Relaxed point defects in Ba5Sn4O13 (P4/mmm)

Each is one defect in a periodic cell, named by the atoms that it adds and removes. Nearby atoms may have rearranged, and its site needn't be the most stable one. Unless it was free, the lattice is the bulk crystal's, which may come from another functional.

Ba in place of one O atom (Ba81O207Sn64, charge +2), relaxed in r2SCAN:
352
Lattice="8.2783 8.2783 0 -8.2783 8.2783 0 0 0 38.1086" pbc="T T T"
O -0.033 2.165 0.007
O 4.19 6.173 0.022
O -6.176 8.278 0.005
Sn 4.154 8.278 0.045
O 4.19 10.383 0.023
O -0.033 14.391 0.007
Sn 8.259 8.278 0.221
O 6.139 8.278 0.462
Ba -2.066 2.646 1.802
Ba -2.065 13.908 1.799
Ba -6.128 6.146 1.907
Ba 2.057 6.204 1.932
Ba -2.047 6.315 1.91
Ba -2.048 10.243 1.91
Ba -6.128 10.41 1.907
Ba 2.057 10.352 1.932
O -4.128 4.242 2.011
O 0.005 4.25 2.024
O 0.015 8.279 2.038
O -4.129 12.315 2.011
O 0.005 12.306 2.024
O -4.101 8.278 2.052
O 3.938 8.277 2.181
Ba 6.19 8.281 3.241
O -2.05 2.201 4.521
O -2.051 14.358 4.519
O -6.154 6.237 4.641
O -2.067 6.2 4.62
O -6.154 10.321 4.641
O -2.066 10.358 4.619
Ba 0.011 4.166 4.748
O 2 6.224 4.656
O 2 10.334 4.656
Ba 0.011 12.393 4.748
Ba -4.14 4.155 4.755
Ba -4.068 8.279 4.755
Ba -0.074 8.279 4.759
Ba -4.14 12.402 4.756
Ba 3.675 8.279 4.92
Ba -7.842 8.279 4.956
O 6.212 8.279 6.296
Sn 6.208 6.231 6.629
Sn 6.209 10.326 6.629
O 0.025 2.026 6.667
O -2.069 4.109 6.702
O 2.071 4.137 6.672
Sn -6.161 6.179 6.733
O -4.118 6.173 6.701
Sn -2.068 6.195 6.7
O -0.022 6.173 6.718
Sn 2.023 6.179 6.737
O 4.119 6.241 6.663
O -2.069 8.279 6.68
O 4.119 10.317 6.663
Sn -6.161 10.379 6.733
O -4.118 10.384 6.701
Sn -2.068 10.363 6.7
O -0.021 10.385 6.717
Sn 2.024 10.379 6.737
O -2.069 12.449 6.702
O 2.071 12.42 6.672
O 0.024 14.532 6.667
O -6.097 8.279 6.784
O 1.943 8.279 6.793
O 6.211 6.329 8.699
O 6.211 10.229 8.699
O 2.078 2.113 8.768
Ba -4.123 4.122 8.808
Ba -0.014 4.122 8.808
Ba 4.155 4.157 8.808
O -2.075 6.223 8.759
O 2.069 6.161 8.77
Ba -8.256 8.279 8.829
Ba -4.113 8.279 8.819
Ba -0.026 8.279 8.819
Ba 4.12 8.279 8.821
O -2.075 10.335 8.759
O 2.069 10.396 8.77
Ba -0.014 12.436 8.808
O 2.078 14.444 8.768
O -2.068 4.122 10.743
O -2.068 12.435 10.743
O 0 2.063 10.791
O 2.07 4.139 10.845
Sn -6.202 6.205 10.843
O -4.135 6.202 10.814
Sn -2.069 6.203 10.835
O -0.002 6.202 10.809
Sn 2.066 6.206 10.842
O 4.142 6.215 10.791
Sn 6.21 6.221 10.816
O -6.207 8.279 10.773
O -2.07 8.279 10.839
O 2.07 8.279 10.771
O 6.21 8.279 10.834
O 4.142 10.342 10.791
Sn 6.21 10.337 10.816
Sn -6.202 10.352 10.843
O -4.135 10.356 10.814
Sn -2.069 10.354 10.835
O -0.002 10.355 10.809
Sn 2.066 10.352 10.842
O 2.07 12.418 10.845
O 0 14.494 10.791
Ba 0.001 0 12.913
O -2.068 2.095 12.869
Ba -4.135 4.134 12.91
Ba -0.001 4.134 12.91
Ba 4.143 4.145 12.91
O -6.213 6.236 12.881
O -2.067 6.171 12.876
O 2.075 6.236 12.881
Ba -4.136 8.279 12.911
Ba 0 8.279 12.911
Ba 4.142 8.279 12.911
O -6.213 10.321 12.881
O 2.075 10.321 12.881
O -2.067 10.386 12.876
Ba -0.001 12.423 12.91
O -2.068 14.462 12.869
Sn -2.068 2.07 14.946
O 0.001 2.069 14.922
O -2.068 4.138 14.941
O 2.072 4.139 14.9
O -4.137 6.208 14.919
Sn -2.068 6.207 14.948
O 0.001 6.208 14.92
O 4.141 6.211 14.921
Sn 6.21 6.209 14.946
O -6.206 8.279 14.943
O -2.067 8.278 14.894
O 2.069 8.278 14.943
O 6.211 8.278 14.899
O -4.137 10.349 14.919
O 0.001 10.349 14.92
O 4.141 10.346 14.921
Sn -2.068 10.351 14.948
O -2.068 12.419 14.941
O 2.072 12.418 14.9
O 0.001 14.488 14.922
Sn -6.207 6.21 14.95
Sn 2.071 6.21 14.95
Sn -6.207 10.347 14.95
Sn 2.071 10.347 14.95
O 2.072 2.083 16.999
Ba -4.136 4.138 17.019
Ba 0.001 4.138 17.019
O -2.068 6.223 16.997
O 2.071 6.195 16.999
O 6.21 6.223 16.997
Ba -8.276 8.278 17.019
Ba -4.138 8.278 17.019
Ba 0.003 8.278 17.019
Ba 4.141 8.278 17.019
O -2.068 10.333 16.997
O 6.21 10.334 16.997
O 2.071 10.362 16.999
Ba -4.136 12.419 17.019
Ba 0.001 12.418 17.019
O 2.072 14.473 16.999
O -2.067 4.139 19.042
O -6.206 8.278 19.044
O 2.072 8.278 19.044
O -2.067 12.417 19.042
Sn -2.067 2.069 19.068
O 0.002 2.069 19.053
O 2.072 4.139 19.064
Sn -6.206 6.208 19.069
O -4.137 6.209 19.054
Sn -2.067 6.209 19.069
O 0.002 6.209 19.053
Sn 2.072 6.208 19.069
O 4.141 6.209 19.053
O -2.067 8.278 19.063
O 6.211 8.278 19.063
Sn -6.206 10.349 19.069
O -4.137 10.348 19.054
Sn -2.067 10.347 19.069
O 0.002 10.348 19.053
Sn 2.072 10.349 19.069
O 4.141 10.348 19.053
O 2.072 12.417 19.064
Sn -2.067 14.488 19.068
O 0.002 14.487 19.053
O -2.067 2.076 21.121
Ba -4.136 4.139 21.13
Ba 0.003 4.139 21.131
O -6.206 6.215 21.121
O -2.066 6.202 21.121
O 2.073 6.214 21.121
Ba -8.276 8.278 21.131
Ba -4.136 8.278 21.131
Ba 0.003 8.278 21.131
Ba 4.143 8.278 21.131
O -6.206 10.342 21.121
O 2.073 10.342 21.121
O -2.066 10.354 21.121
Ba -4.136 12.418 21.13
Ba 0.003 12.418 21.131
O -2.067 14.481 21.121
Sn -2.067 2.07 23.18
O 0.003 2.069 23.179
O -2.066 4.139 23.183
O 2.073 4.139 23.174
Sn -6.206 6.209 23.18
O -4.136 6.208 23.179
Sn -2.067 6.208 23.18
O 0.003 6.209 23.179
Sn 2.072 6.209 23.18
O 4.142 6.208 23.179
O -6.205 8.278 23.183
O -2.066 8.278 23.174
O 2.073 8.278 23.182
O 6.212 8.278 23.173
Sn -6.206 10.347 23.18
O -4.136 10.348 23.179
Sn -2.067 10.348 23.18
O 0.003 10.347 23.179
Sn 2.072 10.347 23.18
O 4.142 10.348 23.179
O -2.066 12.417 23.183
O 2.073 12.417 23.174
Sn -2.067 14.487 23.18
O 0.003 14.487 23.179
O -2.066 2.068 25.236
Ba -4.135 4.138 25.233
Ba 0.004 4.138 25.233
O -6.205 6.208 25.236
O -2.066 6.209 25.236
O 2.073 6.208 25.236
Ba -8.274 8.278 25.233
Ba -4.136 8.278 25.232
Ba 0.005 8.278 25.232
Ba 4.144 8.278 25.233
O -6.205 10.349 25.236
O -2.066 10.347 25.236
O 2.073 10.348 25.236
Ba -4.135 12.418 25.233
Ba 0.004 12.418 25.233
O -2.066 14.488 25.236
Sn -2.065 2.068 27.292
O 0.004 2.07 27.295
O -2.066 4.138 27.297
O 2.075 4.139 27.295
Sn -6.205 6.208 27.292
O -4.135 6.209 27.295
Sn -2.065 6.208 27.289
O 0.005 6.207 27.296
Sn 2.075 6.208 27.291
O 4.144 6.209 27.294
O -6.206 8.278 27.295
O -2.064 8.278 27.296
O 2.074 8.278 27.297
O 6.214 8.278 27.294
Sn -6.205 10.348 27.292
O -4.135 10.347 27.295
Sn -2.065 10.348 27.289
O 0.005 10.349 27.296
Sn 2.075 10.348 27.291
O 4.144 10.347 27.294
O -2.066 12.418 27.297
O 2.075 12.417 27.295
Sn -2.065 14.488 27.292
O 0.004 14.486 27.295
Ba -4.134 4.139 29.321
Ba 0.005 4.138 29.32
Ba -8.274 8.278 29.322
Ba -4.136 8.278 29.319
Ba 0.006 8.278 29.319
Ba 4.146 8.278 29.322
Ba -4.134 12.416 29.321
Ba 0.005 12.418 29.32
O 2.07 2.072 29.355
O -2.067 6.207 29.35
O 2.08 6.202 29.353
O 6.214 6.217 29.357
O -2.067 10.349 29.35
O 6.214 10.339 29.357
O 2.08 10.354 29.353
O 2.07 14.484 29.355
Sn -2.064 2.071 31.418
O 0.002 2.059 31.414
O -2.064 4.138 31.4
O 2.075 4.138 31.414
Sn -6.208 6.211 31.416
O -4.138 6.211 31.404
Sn -2.065 6.21 31.406
O 0.008 6.21 31.399
Sn 2.078 6.21 31.411
O 4.148 6.214 31.415
O -6.216 8.278 31.407
O -2.065 8.278 31.393
O 2.082 8.278 31.396
O 6.218 8.278 31.434
Sn -6.208 10.345 31.415
O -4.139 10.345 31.403
Sn -2.065 10.346 31.406
O 0.008 10.346 31.399
Sn 2.078 10.346 31.411
O 4.148 10.342 31.415
O -2.065 12.418 31.4
O 2.075 12.418 31.414
Sn -2.064 14.485 31.418
O 0.002 14.497 31.415
Ba -0.001 -0.001 33.337
Ba -4.134 4.146 33.315
Ba 0.008 4.146 33.313
Ba -4.141 8.278 33.311
Ba 0.012 8.278 33.304
Ba 4.155 8.278 33.326
Ba -4.134 12.41 33.315
Ba 0.007 12.41 33.313
O -2.056 2.068 33.496
O -6.218 6.228 33.489
O -2.064 6.212 33.466
O 2.081 6.226 33.477
O -6.218 10.328 33.488
O -2.065 10.344 33.466
O 2.081 10.331 33.477
O -2.057 14.489 33.496
O 4.113 4.14 35.966
O 0.056 4.185 35.967
O -4.133 8.278 35.988
O 0.031 8.278 35.992
O 0.055 12.371 35.967
O 4.113 12.417 35.966
Ba -2.037 2.05 36.111
Ba 2.018 2.025 36.109
Ba 2.117 6.225 36.074
Ba -2.06 6.254 36.057
O 4.288 8.278 36.089
Ba -2.06 10.303 36.057
Ba 2.118 10.331 36.074
Ba -2.037 14.508 36.111
Ba 2.017 14.532 36.109
O 8.145 8.279 36.227
Sn -4.156 4.184 37.996
Sn 0.043 4.209 38.01
O -2.063 4.294 37.989
Sn 0.034 8.278 38.047
O -2.063 12.263 37.988
Sn 0.043 12.348 38.01
Sn -4.156 12.373 37.996
O 2.087 4.146 38.092
O -4.163 6.226 38.059
O 0.055 6.241 38.064
Sn -4.132 8.278 38.051
O -2.052 8.278 38.072
O 2.111 8.278 38.072
O -4.163 10.33 38.059
O 0.055 10.315 38.064
O 2.087 12.411 38.092

Ba in place of one O atom (Ba81O207Sn64, charge +4), loosely relaxed in r2SCAN:
352
Lattice="8.2783 8.2783 0 -8.2783 8.2783 0 0 0 38.1086" pbc="T T T"
Ba -2.068 6.207 1.897
Ba 2.068 6.202 1.897
Ba -6.208 10.346 1.895
Ba -2.07 10.34 1.899
Ba 2.07 10.345 1.899
Ba 6.208 10.341 1.895
Ba -2.07 14.485 1.893
Ba 2.07 14.48 1.893
O -4.137 4.136 2.053
O -0.002 4.135 2.052
O -8.277 8.275 2.051
O -4.141 8.274 2.053
O 0.002 8.275 2.055
O 4.137 8.274 2.053
O -4.137 12.414 2.053
O -0.002 12.414 2.055
Ba -0.002 0.002 4.638
O -2.064 2.066 4.57
O 2.063 2.064 4.57
Ba 4.134 4.136 4.649
O -6.206 6.206 4.56
O -2.064 6.208 4.574
O 2.063 6.21 4.574
O -2.06 10.338 4.58
O 2.06 10.335 4.58
Ba 4.141 12.414 4.649
O -2.072 14.481 4.56
Ba 0.002 4.136 4.652
Ba -4.133 8.272 4.651
Ba -0.002 8.276 4.66
Ba 4.136 8.272 4.651
Ba 0.002 12.402 4.651
Sn -2.066 6.206 6.609
Sn 2.066 6.206 6.609
Sn -6.207 10.347 6.602
Sn -2.071 10.34 6.614
Sn 2.07 10.34 6.614
Sn 6.207 10.347 6.602
Sn -2.075 14.479 6.587
Sn 2.075 14.479 6.587
O 0 2.06 6.691
O -2.062 4.135 6.674
O 2.062 4.135 6.675
O -4.134 6.2 6.671
O 0 6.206 6.687
O 4.134 6.2 6.671
O -6.206 8.277 6.677
O -2.073 8.273 6.695
O 2.073 8.273 6.694
O 6.206 8.277 6.677
O -4.141 10.347 6.671
O 0 10.333 6.715
O 4.141 10.347 6.671
O -2.067 12.408 6.672
O 2.067 12.408 6.672
O 0 14.489 6.667
Ba 0 0 8.582
Ba -4.151 12.404 8.643
Ba 0 12.393 8.648
Ba 4.15 12.404 8.643
O -2.083 2.093 8.722
O 2.083 2.092 8.722
Ba 0 4.136 8.66
O -6.182 6.199 8.672
O -2.063 6.184 8.723
O 2.063 6.185 8.723
O 6.181 6.199 8.672
Ba -4.131 8.281 8.656
Ba 0 8.28 8.676
Ba 4.131 8.281 8.656
O -2.122 10.342 8.73
O 2.122 10.342 8.73
Sn -6.17 6.177 10.682
Sn 6.17 6.177 10.682
O -6.206 8.274 10.73
O 6.206 8.274 10.73
O 0 14.394 10.664
Sn -2.073 2.083 10.764
O 0 2.065 10.812
Sn 2.073 2.083 10.764
O -4.127 6.237 10.801
Sn -2.06 6.21 10.757
O 0 6.177 10.821
Sn 2.06 6.21 10.757
O 4.127 6.238 10.801
O -2.047 8.275 10.81
O 2.047 8.275 10.81
Sn -2.07 10.341 10.772
Sn 2.07 10.341 10.772
O 0 10.384 10.76
O -2.127 12.414 10.782
O 2.127 12.414 10.782
O -2.096 4.131 10.871
O 2.096 4.131 10.871
O -4.164 10.321 10.923
O 4.164 10.321 10.923
Ba 0 16.311 12.304
Ba -4.221 4.239 12.755
Ba 4.221 4.239 12.755
Ba 0 4.259 12.776
O 6.238 6.236 12.819
Ba -4.09 8.234 12.781
Ba 4.09 8.234 12.781
Ba 0 8.273 12.809
Ba 0 12.408 12.754
O 2.04 14.514 12.819
O -2.095 6.223 12.863
O 2.095 6.223 12.863
O -2.017 10.375 12.856
O 2.017 10.375 12.856
O -1.861 2.022 13.008
O 1.861 2.022 13.008
Ba 0 1.112 14.934
O -1.877 4.126 14.929
O 1.877 4.126 14.929
O -4.163 6.064 14.927
O 4.163 6.064 14.927
Sn -2.079 6.246 14.932
Sn 2.079 6.246 14.932
Sn -6.227 6.255 14.926
O 0 6.328 14.929
Sn 6.227 6.255 14.926
O -2.253 8.315 14.928
O 2.253 8.315 14.928
O -5.933 8.384 14.925
O 5.933 8.385 14.925
O 0 10.108 14.927
Sn -1.944 10.385 14.932
Sn 1.943 10.385 14.932
Sn -5.724 10.499 14.929
Sn 5.724 10.5 14.929
O -3.87 10.808 14.93
O 3.87 10.808 14.93
O -1.721 12.505 14.928
O 1.721 12.505 14.928
O 0 15.067 14.926
O -1.862 2.023 16.851
O 1.862 2.023 16.851
O -6.237 6.237 17.031
O -2.095 6.222 16.999
O 2.095 6.222 16.999
O 6.237 6.237 17.031
O -2.015 10.372 17.006
O 2.014 10.372 17.006
Ba -4.219 4.238 17.113
Ba 4.219 4.238 17.113
Ba 0 4.258 17.097
Ba -4.092 8.235 17.087
Ba 4.092 8.235 17.087
Ba 0 8.273 17.061
Ba 0 12.406 17.114
Ba 0 16.313 17.564
O -4.164 10.321 18.934
O 4.163 10.321 18.934
O -2.096 4.131 18.994
O 2.096 4.131 18.994
O 0 6.177 19.04
Sn -2.074 2.083 19.104
O 0 2.065 19.051
Sn 2.074 2.083 19.104
O -4.127 6.236 19.056
Sn -2.061 6.21 19.111
Sn 2.061 6.21 19.111
O 4.127 6.236 19.056
O -6.204 8.273 19.124
O -2.049 8.274 19.051
O 2.049 8.274 19.051
O 6.204 8.273 19.123
Sn -2.07 10.34 19.096
Sn 2.07 10.34 19.096
O 0 10.382 19.103
O -2.126 12.413 19.071
O 2.126 12.413 19.071
Sn -6.17 6.176 19.17
Sn 6.17 6.176 19.17
O 0 14.394 19.19
O -2.086 2.089 21.139
O 2.086 2.089 21.139
O -2.063 6.184 21.139
O 2.063 6.184 21.139
O -2.125 10.342 21.132
O 2.125 10.342 21.132
Ba 0 4.135 21.22
O -6.183 6.197 21.178
O 6.183 6.197 21.178
Ba -4.133 8.279 21.222
Ba 0 8.277 21.203
Ba 4.133 8.279 21.222
Ba -4.15 12.402 21.237
Ba 0 12.394 21.228
Ba 4.15 12.402 21.237
Ba 0 16.554 21.294
O 0 10.329 23.149
O 0 2.057 23.173
O -2.059 4.133 23.188
O 2.059 4.133 23.188
O -4.134 6.196 23.187
Sn -2.066 6.203 23.242
O 0 6.206 23.18
Sn 2.066 6.203 23.242
O 4.134 6.196 23.187
O -6.205 8.274 23.184
O -2.073 8.271 23.172
O 2.073 8.271 23.172
O 6.205 8.274 23.184
Sn -6.207 10.345 23.247
O -4.142 10.345 23.195
Sn -2.071 10.338 23.236
Sn 2.071 10.338 23.236
O 4.141 10.345 23.195
Sn 6.207 10.345 23.247
O -2.066 12.406 23.189
O 2.066 12.406 23.189
O 0 14.487 23.19
Sn -2.075 14.476 23.258
Sn 2.075 14.476 23.258
O -2.061 2.063 25.276
O 2.061 2.063 25.276
Ba 0 4.134 25.324
O -6.204 6.204 25.279
O -2.069 6.205 25.273
O 2.069 6.205 25.273
O 6.204 6.204 25.279
Ba -4.136 8.272 25.323
Ba 0 8.271 25.317
Ba 4.136 8.272 25.323
O -2.057 10.335 25.268
O 2.057 10.335 25.268
Ba -4.141 12.409 25.324
Ba 0 12.406 25.322
Ba 4.141 12.409 25.325
Ba 0 16.551 25.333
O 0 2.063 27.314
O -2.071 4.133 27.31
O 2.071 4.133 27.31
O -4.139 6.202 27.311
Sn -2.069 6.203 27.347
O 0 6.201 27.306
Sn 2.069 6.203 27.347
O 4.139 6.202 27.311
O -6.21 8.272 27.31
O -2.069 8.272 27.308
O 2.069 8.272 27.308
O 6.21 8.271 27.31
Sn -6.209 10.342 27.349
O -4.139 10.34 27.302
Sn -2.069 10.341 27.346
O 0 10.342 27.311
Sn 2.069 10.341 27.346
O 4.138 10.34 27.302
Sn 6.209 10.342 27.349
O -2.071 12.41 27.304
O 2.071 12.41 27.304
O 0 14.478 27.307
Sn -2.07 14.48 27.35
Sn 2.07 14.48 27.35
Ba 0 4.132 29.399
O -2.068 6.202 29.385
O 2.068 6.202 29.385
Ba -4.138 8.271 29.4
Ba 0 8.27 29.399
Ba 4.139 8.271 29.4
O -6.205 10.34 29.386
O -2.072 10.342 29.385
O 2.072 10.342 29.385
O 6.205 10.34 29.386
Ba -4.139 12.409 29.4
Ba 0 12.409 29.4
Ba 4.139 12.409 29.4
O -2.067 14.478 29.387
O 2.067 14.478 29.387
Ba 0 16.548 29.402
O 0 2.06 31.42
O -2.069 4.131 31.418
O 2.069 4.131 31.418
O -4.139 6.2 31.42
O 0 6.201 31.422
O 4.139 6.2 31.42
O -6.209 8.27 31.422
O -2.07 8.27 31.421
O 2.07 8.27 31.421
O 6.209 8.27 31.422
O -4.139 10.34 31.42
O 0 10.339 31.421
O 4.139 10.34 31.42
O -2.069 12.409 31.424
O 2.069 12.409 31.423
O 0 14.479 31.424
Sn -2.069 6.201 31.461
Sn 2.069 6.2 31.461
Sn -6.208 10.34 31.461
Sn -2.07 10.34 31.461
Sn 2.07 10.34 31.461
Sn 6.208 10.34 31.462
Sn -2.069 14.479 31.464
Sn 2.069 14.478 31.464
Ba 0.002 4.136 33.379
Ba -4.137 8.275 33.38
Ba -0.002 8.266 33.38
Ba 4.141 8.275 33.38
Ba -4.141 12.405 33.38
Ba 0.002 12.413 33.381
Ba 4.138 12.405 33.38
Ba -0.002 16.545 33.381
O -2.066 2.065 33.51
O -6.204 6.203 33.512
O -2.074 6.199 33.509
O 2.074 6.202 33.509
O -6.213 10.341 33.51
O -2.066 10.341 33.51
O 2.066 10.338 33.51
O -2.075 14.479 33.512
O -4.137 4.139 36.021
O -0.002 4.131 36.02
O -8.276 8.278 36.021
O -4.141 8.27 36.021
O 0.002 8.28 36.022
O 4.137 8.27 36.021
O -4.136 12.418 36.021
O -0.002 12.409 36.022
Ba -2.064 6.207 36.135
Ba 2.064 6.202 36.135
Ba -6.203 10.346 36.134
Ba -2.075 10.341 36.136
Ba 2.075 10.346 36.136
Ba 6.203 10.34 36.134
Ba -2.064 14.485 36.134
Ba 2.065 14.479 36.134
O 0 2.066 38.097
O -2.07 4.135 38.097
Sn 0.001 4.136 38.078
O 2.07 4.135 38.098
O -4.139 6.205 38.098
O 0 6.205 38.099
O 4.139 6.205 38.098
O -6.209 8.274 38.098
Sn -4.138 8.275 38.079
O -2.069 8.274 38.1
Sn 0 8.273 38.08
O 2.069 8.274 38.1
Sn 4.139 8.275 38.079
O 6.208 8.274 38.098
O -4.139 10.344 38.099
O 0 10.344 38.101
O 4.139 10.344 38.099
Sn -4.14 12.412 38.079
O -2.069 12.413 38.1
Sn 0.001 12.413 38.08
O 2.069 12.413 38.1
Sn 4.139 12.413 38.079
O 0 14.483 38.1
Sn -0.001 16.552 38.078
